Relaxed structures from a DFT study of NHN adsorbed on Ni(111)

They can include metastable forms and reference structures, such as a clean host or a free molecule. Learned potentials proposed many of the starting structures, and made any amorphous part.

A slab (HN2Ni64, net moment 38.3 μB), relaxed in rev-vdW-DF2 with the first 32 atoms held:
67
Lattice="9.8909 0 0 -4.9455 8.5658 0 0 0 22.5" pbc="T T F"
Ni 0 0 6
Ni 2.473 0 6
Ni 4.946 0 6
Ni 7.418 0 6
Ni -1.236 2.141 6
Ni 1.236 2.141 6
Ni 3.709 2.141 6
Ni 6.182 2.141 6
Ni -2.473 4.283 6
Ni 0 4.283 6
Ni 2.473 4.283 6
Ni 4.946 4.283 6
Ni -3.709 6.424 6
Ni -1.236 6.424 6
Ni 1.236 6.424 6
Ni 3.709 6.424 6
Ni 0 1.428 8.019
Ni 2.473 1.428 8.019
Ni 4.946 1.428 8.019
Ni 7.418 1.428 8.019
Ni -1.236 3.569 8.019
Ni 1.236 3.569 8.019
Ni 3.709 3.569 8.019
Ni 6.182 3.569 8.019
Ni -2.473 5.71 8.019
Ni 0 5.71 8.019
Ni 2.473 5.71 8.019
Ni 4.946 5.71 8.019
Ni -3.709 7.852 8.019
Ni -1.236 7.852 8.019
Ni 1.236 7.852 8.019
Ni 3.709 7.852 8.019
Ni 1.242 0.717 10.022
Ni 3.72 0.717 10.045
Ni 6.187 0.711 10.024
Ni 8.657 0.715 10.027
Ni 4.946 2.845 10.044
Ni 0.001 2.856 10.025
Ni -1.235 4.996 10.026
Ni 1.235 4.996 10.024
Ni 3.709 4.99 10.025
Ni 6.185 4.991 10.026
Ni -2.465 7.137 10.023
Ni 2.472 7.135 10.027
Ni 4.949 7.137 10.03
Ni 2.492 2.844 10.062
Ni 7.405 2.846 10.05
Ni 0.001 7.153 10.05
Ni -1.226 2.142 12.023
Ni 1.207 2.144 12.022
Ni -2.466 4.288 12.026
Ni -0.005 4.284 12.026
Ni 2.451 4.311 12.022
Ni 4.952 4.328 12.009
Ni -3.702 6.423 12.029
Ni -1.238 6.416 12.028
Ni 1.243 6.411 12.027
Ni 3.717 6.423 12.026
Ni -2.505 8.541 12
Ni 2.525 8.537 12.013
Ni -4.938 8.562 12.027
Ni 6.224 2.155 12.111
Ni 0.021 8.51 12.111
Ni 3.63 2.194 12.154
N 5.025 1.375 13.247
N 4.193 1.909 14.081
H 3.644 1.188 14.585

A slab (HN2Ni64, net moment 38.2 μB), relaxed in rev-vdW-DF2 with the first 32 atoms held:
67
Lattice="9.8909 0 0 -4.9455 8.5658 0 0 0 22.5" pbc="T T F"
Ni 0 0 6
Ni 2.473 0 6
Ni 4.946 0 6
Ni 7.418 0 6
Ni -1.236 2.141 6
Ni 1.236 2.141 6
Ni 3.709 2.141 6
Ni 6.182 2.141 6
Ni -2.473 4.283 6
Ni 0 4.283 6
Ni 2.473 4.283 6
Ni 4.946 4.283 6
Ni -3.709 6.424 6
Ni -1.236 6.424 6
Ni 1.236 6.424 6
Ni 3.709 6.424 6
Ni 0 1.428 8.019
Ni 2.473 1.428 8.019
Ni 4.946 1.428 8.019
Ni 7.418 1.428 8.019
Ni -1.236 3.569 8.019
Ni 1.236 3.569 8.019
Ni 3.709 3.569 8.019
Ni 6.182 3.569 8.019
Ni -2.473 5.71 8.019
Ni 0 5.71 8.019
Ni 2.473 5.71 8.019
Ni 4.946 5.71 8.019
Ni -3.709 7.852 8.019
Ni -1.236 7.852 8.019
Ni 1.236 7.852 8.019
Ni 3.709 7.852 8.019
Ni 1.242 0.711 10.026
Ni 3.717 0.706 10.02
Ni 8.653 0.717 10.032
Ni -0.006 2.856 10.027
Ni 2.468 2.859 10.022
Ni 4.941 2.855 10.027
Ni -1.221 4.992 10.021
Ni 3.716 4.995 10.045
Ni 6.185 5 10.021
Ni -2.457 7.133 10.017
Ni 0.018 7.133 10.024
Ni 2.474 7.146 10.03
Ni 4.95 7.138 10.024
Ni 6.18 0.742 10.07
Ni 7.4 2.851 10.055
Ni 1.274 4.981 10.072
Ni 7.409 0.015 12.04
Ni 9.881 0.002 12.031
Ni 3.626 2.047 12.013
Ni 1.177 2.116 12.011
Ni 8.637 2.141 12.034
Ni -2.407 4.313 12.003
Ni 0.025 4.278 12.033
Ni 5.018 4.386 12.043
Ni -1.215 6.421 12.024
Ni 1.257 6.411 12.037
Ni -3.681 6.462 12.01
Ni 3.705 6.475 12.014
Ni -2.487 8.532 12.017
Ni 0.001 8.523 12.02
Ni 6.138 2.148 12.207
Ni 2.517 4.263 12.184
N 3.892 3.302 13.292
N 5.21 3.208 13.548
H 5.5 3.547 14.477

A slab (HN2Ni64, net moment 38.3 μB), relaxed in rev-vdW-DF2 with the first 32 atoms held:
67
Lattice="9.8909 0 0 -4.9455 8.5658 0 0 0 22.5" pbc="T T F"
Ni 0 0 6
Ni 2.473 0 6
Ni 4.946 0 6
Ni 7.418 0 6
Ni -1.236 2.141 6
Ni 1.236 2.141 6
Ni 3.709 2.141 6
Ni 6.182 2.141 6
Ni -2.473 4.283 6
Ni 0 4.283 6
Ni 2.473 4.283 6
Ni 4.946 4.283 6
Ni -3.709 6.424 6
Ni -1.236 6.424 6
Ni 1.236 6.424 6
Ni 3.709 6.424 6
Ni 0 1.428 8.019
Ni 2.473 1.428 8.019
Ni 4.946 1.428 8.019
Ni 7.418 1.428 8.019
Ni -1.236 3.569 8.019
Ni 1.236 3.569 8.019
Ni 3.709 3.569 8.019
Ni 6.182 3.569 8.019
Ni -2.473 5.71 8.019
Ni 0 5.71 8.019
Ni 2.473 5.71 8.019
Ni 4.946 5.71 8.019
Ni -3.709 7.852 8.019
Ni -1.236 7.852 8.019
Ni 1.236 7.852 8.019
Ni 3.709 7.852 8.019
Ni 1.242 0.714 10.026
Ni 3.716 0.716 10.026
Ni 6.189 0.712 10.031
Ni 8.659 0.714 10.037
Ni -0.007 2.845 10.044
Ni 7.424 2.85 10.034
Ni 2.478 2.855 10.028
Ni -1.229 4.991 10.026
Ni 1.242 4.994 10.029
Ni 3.712 4.994 10.028
Ni 6.183 4.991 10.026
Ni -2.467 7.135 10.031
Ni 0.01 7.136 10.027
Ni 4.948 7.134 10.026
Ni 4.962 2.846 10.051
Ni 2.478 7.152 10.052
Ni 1.246 2.137 12.026
Ni 3.709 2.141 12.025
Ni -2.467 4.322 12.011
Ni 0.006 4.28 12.025
Ni 2.477 4.28 12.029
Ni 4.946 4.283 12.028
Ni -3.703 6.419 12.028
Ni -1.228 6.419 12.029
Ni 1.241 6.417 12.024
Ni 3.718 6.416 12.028
Ni -4.899 8.54 12.014
Ni -0.03 8.543 12.011
Ni -2.465 8.563 12.028
Ni -1.215 2.142 12.123
Ni 6.175 2.154 12.114
Ni 2.493 8.545 12.126
N 7.367 1.401 13.316
N 7.483 1.383 14.562
H 6.959 2.15 15.025

A slab (HN2Ni64, net moment 38.2 μB), relaxed in rev-vdW-DF2 with the first 32 atoms held:
67
Lattice="9.8909 0 0 -4.9455 8.5658 0 0 0 22.5" pbc="T T F"
Ni 0 0 6
Ni 2.473 0 6
Ni 4.946 0 6
Ni 7.418 0 6
Ni -1.236 2.141 6
Ni 1.236 2.141 6
Ni 3.709 2.141 6
Ni 6.182 2.141 6
Ni -2.473 4.283 6
Ni 0 4.283 6
Ni 2.473 4.283 6
Ni 4.946 4.283 6
Ni -3.709 6.424 6
Ni -1.236 6.424 6
Ni 1.236 6.424 6
Ni 3.709 6.424 6
Ni 0 1.428 8.019
Ni 2.473 1.428 8.019
Ni 4.946 1.428 8.019
Ni 7.418 1.428 8.019
Ni -1.236 3.569 8.019
Ni 1.236 3.569 8.019
Ni 3.709 3.569 8.019
Ni 6.182 3.569 8.019
Ni -2.473 5.71 8.019
Ni 0 5.71 8.019
Ni 2.473 5.71 8.019
Ni 4.946 5.71 8.019
Ni -3.709 7.852 8.019
Ni -1.236 7.852 8.019
Ni 1.236 7.852 8.019
Ni 3.709 7.852 8.019
Ni 1.241 0.715 10.024
Ni 3.716 0.712 10.031
Ni 6.185 0.712 10.039
Ni 8.654 0.709 10.033
Ni 7.409 2.845 10.044
Ni 0.001 2.853 10.021
Ni 2.487 2.852 10.03
Ni -1.23 4.993 10.025
Ni 1.243 5.001 10.023
Ni 3.713 4.996 10.026
Ni 6.187 4.993 10.025
Ni -2.465 7.136 10.027
Ni 0.007 7.146 10.042
Ni 4.95 7.136 10.028
Ni 4.966 2.845 10.056
Ni 2.479 7.154 10.054
Ni 1.243 2.141 12.021
Ni -1.181 2.16 12.001
Ni 3.674 2.159 12.031
Ni -2.462 4.296 12.017
Ni 0.008 4.282 12.024
Ni 2.476 4.282 12.025
Ni 4.944 4.308 12.02
Ni -3.702 6.418 12.03
Ni -1.24 6.408 12.025
Ni 1.241 6.391 12.02
Ni 3.727 6.408 12.03
Ni -4.919 8.555 12.022
Ni -2.496 8.552 12.016
Ni -0.031 8.526 12.096
Ni 2.527 8.521 12.115
Ni 6.174 2.182 12.157
N 5.485 0.967 13.506
N 6.801 0.912 13.58
H 7.213 1.244 14.465

A slab (HN2Ni64, net moment 38.6 μB), relaxed in rev-vdW-DF2 with the first 32 atoms held:
67
Lattice="9.8909 0 0 -4.9455 8.5658 0 0 0 22.5" pbc="T T F"
Ni 0 0 6
Ni 2.473 0 6
Ni 4.946 0 6
Ni 7.418 0 6
Ni -1.236 2.141 6
Ni 1.236 2.141 6
Ni 3.709 2.141 6
Ni 6.182 2.141 6
Ni -2.473 4.283 6
Ni 0 4.283 6
Ni 2.473 4.283 6
Ni 4.946 4.283 6
Ni -3.709 6.424 6
Ni -1.236 6.424 6
Ni 1.236 6.424 6
Ni 3.709 6.424 6
Ni 0 1.428 8.019
Ni 2.473 1.428 8.019
Ni 4.946 1.428 8.019
Ni 7.418 1.428 8.019
Ni -1.236 3.569 8.019
Ni 1.236 3.569 8.019
Ni 3.709 3.569 8.019
Ni 6.182 3.569 8.019
Ni -2.473 5.71 8.019
Ni 0 5.71 8.019
Ni 2.473 5.71 8.019
Ni 4.946 5.71 8.019
Ni -3.709 7.852 8.019
Ni -1.236 7.852 8.019
Ni 1.236 7.852 8.019
Ni 3.709 7.852 8.019
Ni 1.24 0.71 10.028
Ni 6.186 0.722 10.042
Ni 8.656 0.711 10.028
Ni 2.486 2.844 10.048
Ni 4.944 2.85 10.027
Ni 7.412 2.848 10.039
Ni 0.003 2.853 10.027
Ni -1.235 4.992 10.023
Ni 1.242 4.993 10.018
Ni 3.723 4.988 10.044
Ni 6.18 4.987 10.038
Ni -2.469 7.133 10.028
Ni 0.004 7.14 10.022
Ni 2.477 7.134 10.029
Ni 4.949 7.132 10.029
Ni 3.711 0.723 10.051
Ni -1.224 2.133 12.024
Ni 1.215 2.133 12.021
Ni -2.425 4.303 12.014
Ni 0.006 4.281 12.024
Ni 2.439 4.307 12.006
Ni -3.703 6.431 12.027
Ni -1.23 6.422 12.024
Ni 1.24 6.419 12.025
Ni 3.709 6.431 12.029
Ni -2.49 8.54 12.022
Ni 0.013 8.517 12.014
Ni 2.486 8.557 12.027
Ni 4.944 8.56 12.03
Ni 6.218 2.123 12.115
Ni 4.955 4.325 12.116
Ni 3.651 2.1 12.152
N 5.028 2.902 13.266
N 4.213 2.366 14.111
H 3.658 3.082 14.616
